Relaxed structures: Pm-3m YbHg(110) on F-43m AlSb(110)

3 cells of YbHg(110) on 2 of AlSb(110), with [1-11] along [001]; the film is strained by −2.1% and −2.1% in the plane and +1.7% along its normal. The learned potential PET-MAD placed the film on the substrate, for up to three pairs of terminations. DFT then relaxed up to 6 Å on each side of the interface, with the rest of the substrate held and the rest of the film rigid, and the same atoms of each slab alone.

The interface (22 Al, 15 Hg, 22 Sb and 15 Yb atoms), relaxed in r2SCAN+rVV10:
74
Lattice="0 6.1652 0 -8.7189 0 0 0 0 50.4" pbc="T T F"
Sb -6.543 1.735 7.355
Sb -2.184 1.735 7.355
Al -4.366 0.486 8.165
Al -0.007 0.486 8.165
Al -6.537 3.056 9.683
Al -2.177 3.056 9.683
Sb -8.717 4.606 9.821
Sb -4.357 4.606 9.821
Sb -6.538 1.57 11.936
Sb -2.178 1.57 11.936
Al -4.36 0.02 11.981
Al -0.001 0.02 11.981
Al -6.539 3.083 14.138
Al -2.18 3.083 14.138
Sb -4.359 4.624 14.138
Sb 0 4.624 14.138
Al -4.359 0 16.318
Al 0 0 16.318
Sb -6.539 1.541 16.318
Sb -2.18 1.541 16.318
Al -6.539 3.083 18.498
Al -2.18 3.083 18.498
Sb -4.359 4.624 18.498
Sb 0 4.624 18.498
Al -4.359 0 20.677
Al 0 0 20.677
Sb -6.539 1.541 20.677
Sb -2.18 1.541 20.677
Al -6.539 3.083 22.857
Al -2.18 3.083 22.857
Sb -4.359 4.624 22.857
Sb 0 4.624 22.857
Al 0 0.015 25.031
Sb -6.541 1.547 25.042
Sb -2.206 1.511 24.999
Al -4.387 6.139 25.057
Al -2.199 3.107 27.112
Al -6.565 3.071 27.229
Sb -0.017 4.617 27.196
Sb -4.388 4.626 27.274
Sb -2.187 1.62 29.292
Sb -6.671 1.534 29.421
Al -4.358 0.027 29.484
Al -0.146 5.946 29.496
Yb -3.383 3.668 31.503
Yb -0.41 1.818 31.826
Yb -6.354 5.73 31.836
Hg -0.547 4.888 32.011
Hg -3.421 0.506 32.14
Hg -6.227 2.708 32.146
Hg -1.956 2.814 34.407
Hg -7.725 0.694 34.476
Yb -4.812 1.738 34.628
Yb -7.739 3.784 34.601
Hg -4.796 4.812 34.574
Yb -1.891 5.859 34.633
Hg -3.366 0.705 37.21
Yb -0.46 1.732 37.21
Hg -6.272 2.76 37.21
Yb -3.366 3.788 37.21
Hg -0.46 4.815 37.21
Yb -6.272 5.843 37.21
Yb -4.818 1.731 39.857
Yb -7.724 3.786 39.857
Yb -1.912 5.841 39.857
Hg -7.724 0.703 40.15
Hg -1.911 2.759 40.15
Hg -4.817 4.814 40.15
Hg -3.363 0.707 42.455
Hg -6.269 2.762 42.455
Hg -0.457 4.817 42.455
Yb -0.457 1.735 42.877
Yb -3.363 3.791 42.877
Yb -6.269 5.846 42.877

The strained slab of Pm-3m YbHg(110) alone (15 Hg and 15 Yb atoms), relaxed in r2SCAN+rVV10:
30
Lattice="0 6.1652 0 -8.7189 0 0 0 0 25.6" pbc="T T F"
Yb -0.488 1.688 7.383
Yb -3.394 3.742 7.383
Yb -6.3 5.798 7.382
Hg -3.394 0.66 7.611
Hg -6.3 2.715 7.611
Hg -0.488 4.77 7.611
Hg -7.754 0.659 10.076
Hg -1.941 2.715 10.076
Hg -4.848 4.77 10.076
Yb -4.847 1.687 10.168
Yb -7.754 3.742 10.168
Yb -1.941 5.797 10.168
Hg -3.395 0.66 12.783
Yb -0.488 1.687 12.783
Hg -6.301 2.715 12.783
Yb -3.395 3.742 12.783
Hg -0.488 4.77 12.783
Yb -6.301 5.797 12.783
Yb -4.847 1.686 15.43
Yb -7.753 3.741 15.43
Yb -1.941 5.796 15.43
Hg -7.752 0.658 15.724
Hg -1.94 2.713 15.724
Hg -4.846 4.768 15.724
Hg -3.392 0.662 18.029
Hg -6.298 2.717 18.029
Hg -0.485 4.772 18.029
Yb -0.486 1.69 18.451
Yb -3.392 3.745 18.451
Yb -6.298 5.8 18.451
